Relaxed structures from a DFT study of interstitial H in amorphous In-Ga oxide (In:Ga = 1:5)

They can include metastable forms and reference structures, such as a clean host or a free molecule. Learned potentials proposed many of the starting structures, and made any amorphous part.

A periodic cell (Ga60In12O108), relaxed in r2SCAN:
180
Lattice="13.0556 0 0 0 13.0556 0 0 0 13.0556" pbc="T T T"
In 7.87 7.752 0.111
O 7.917 1.082 0.21
O 9.307 11.755 0.239
O 11.668 5.104 0.27
O 9.523 6.423 0.534
Ga 11.324 7.031 0.493
O 11.17 8.997 0.529
Ga 0.374 4.624 0.681
In 1.952 7.686 0.719
O 0.161 2.749 0.811
Ga 4.618 9.185 0.932
O 4.593 0.635 1.042
O 5.842 3.384 0.998
O 2.076 5.501 1.023
Ga 4.2 2.423 1.13
Ga 5.538 5.178 1.224
O 8.494 9.331 1.285
O 3.864 10.872 1.265
O 9.153 3.72 1.39
O 7.07 6.12 1.434
O 6.541 12.012 1.423
O 12.504 11.157 1.602
O 10.193 0.682 1.744
Ga 1.453 11.02 1.77
Ga 8.666 5.421 1.883
O 3.588 8.065 1.979
O 1.063 9.177 2.122
Ga 12.186 9.28 2.071
Ga 4.833 12.186 2.13
In 8.484 12.166 2.193
O 11.76 7.296 2.314
O 0.054 0.586 2.355
O 3.082 3.126 2.362
Ga 11.567 12.603 2.542
O 6.062 8.531 2.631
Ga 0.108 2.45 2.673
O 0.432 4.407 2.726
Ga 2.688 4.962 2.723
O 4.532 5.588 2.7
In 9.373 2.268 2.885
Ga 7.763 9.162 2.955
O 10.242 11.396 3.131
Ga 4.761 7.374 3.213
O 2.012 11.841 3.296
O 9.316 5.863 3.53
O 8.124 0.753 3.589
O 11.424 2.703 3.557
Ga 10.553 7.252 3.67
O 7.662 10.842 3.683
O 7.654 3.701 3.814
O 1.514 6.749 3.751
O 9.359 8.649 3.888
O 4.754 11.836 3.929
O 12.095 9.364 3.979
Ga 0.889 0.131 4.053
O 1.352 1.96 4.104
Ga 0.194 5.594 4.139
O 4.817 2.059 4.285
Ga 3.091 2.641 4.372
In 1.105 8.667 4.408
Ga 10.413 10.11 4.435
O 12.156 12.769 4.517
O 2.815 4.512 4.564
Ga 6.167 3.1 4.816
Ga 6.212 10.997 4.777
Ga 8.59 4.857 4.905
O 11.706 6.413 4.866
Ga 3.178 11.522 4.949
O 4.187 7.215 4.966
O 2.825 9.671 5.092
Ga 11.67 3.349 5.24
Ga 7.954 0.483 5.364
O 5.981 9.342 5.375
O 9.885 3.744 5.606
O 0.113 4.336 5.593
O 1.855 12.686 5.637
O 5.534 4.654 5.667
Ga 3.858 5.552 5.755
Ga 4.339 8.843 5.879
O 6.875 12.229 5.998
Ga 11.197 12.644 6.045
O 9.649 0.644 6.124
O 7.42 2.177 6.072
O 10.371 10.97 6.066
O 8.01 5.775 6.34
O 0.36 8.229 6.426
O 2.75 2.623 6.475
Ga 11.803 7.37 6.482
O 10.252 8.377 6.463
O 4.198 11.571 6.604
O 11.569 2.273 6.754
Ga 9.597 2.372 6.84
Ga 1.485 3.92 6.788
O 2.4 5.473 7.027
Ga 6.371 5.428 7.226
Ga 1.25 12.351 7.305
O 5.142 1.276 7.363
O 12.464 12.491 7.428
Ga 5.684 12.57 7.405
O 4.704 6.336 7.541
Ga 10.268 9.944 7.644
O 4.432 9.005 7.718
O 11.141 6.259 7.762
In 9.048 7.005 7.783
Ga 3.436 1.675 7.891
Ga 6.893 2.093 7.908
O 1.849 10.734 7.912
O 6.139 3.799 8.195
Ga 3.693 10.638 8.311
O 7.305 0.341 8.432
Ga 12.238 2.487 8.419
O 8.774 2.662 8.431
In 0.786 9.007 8.353
O 2.013 0.557 8.466
O 0.818 3.3 8.453
O 7.007 6.753 8.501
Ga 3.131 6.191 8.596
O 11.813 9.589 8.641
Ga 5.585 7.934 8.736
O 9.05 8.977 8.676
O 10.043 11.731 8.724
O 2.291 7.743 8.984
O 5.066 11.775 8.953
Ga 11.687 12.423 9.173
O 11.34 1.188 9.28
O 9.318 5.651 9.483
Ga 11.248 5.806 9.539
Ga 8.599 12.653 9.526
O 3.995 2.288 9.596
Ga 4.996 3.865 9.643
O 11.524 3.821 9.682
O 0.139 5.776 9.765
O 3.466 4.87 9.857
O 6.364 9.233 9.868
Ga 1.355 0.483 10.238
Ga 0.406 3.968 10.247
O 4.533 7.368 10.203
Ga 8.177 9.47 10.176
O 3.414 10.165 10.178
In 9.891 2.517 10.263
O 0.111 12.165 10.261
Ga 11.619 9.035 10.437
Ga 5.904 10.988 10.362
O 7.756 11.284 10.388
Ga 7.895 5.276 10.546
O 0.455 8.835 10.548
Ga 2.961 8.409 10.696
O 6.389 4.108 10.82
O 11.344 7.239 10.838
O 9.169 0.68 10.908
O 0.501 2.017 10.881
O 2.85 0.125 11.238
Ga 0.365 7.008 11.157
Ga 4.032 1.513 11.298
O 11.061 10.492 11.389
O 7.228 6.674 11.463
O 5.818 1.282 11.64
O 2.217 6.905 11.604
O 8.811 3.971 11.654
Ga 5.473 7.115 11.729
O 8.914 8.919 11.716
O 0.958 4.445 11.91
In 2.972 4.921 12.005
O 5.367 11.643 11.964
In 3.304 11.211 12.084
O 10.798 2.489 12.262
In 12.619 11.421 12.344
In 7.077 2.817 12.42
Ga 12.532 1.803 12.461
O 3.563 2.885 12.458
O 11.704 0.179 12.57
O 3.192 9.059 12.554
Ga 9.758 0.448 12.787
O 4.694 5.811 12.767
O 5.883 8.527 12.842
Ga 9.76 10.037 12.932
Ga 10.214 4.088 12.961
O 0.062 7.194 12.996
O 1.483 11.431 13.033
Ga 6.274 13.047 12.952
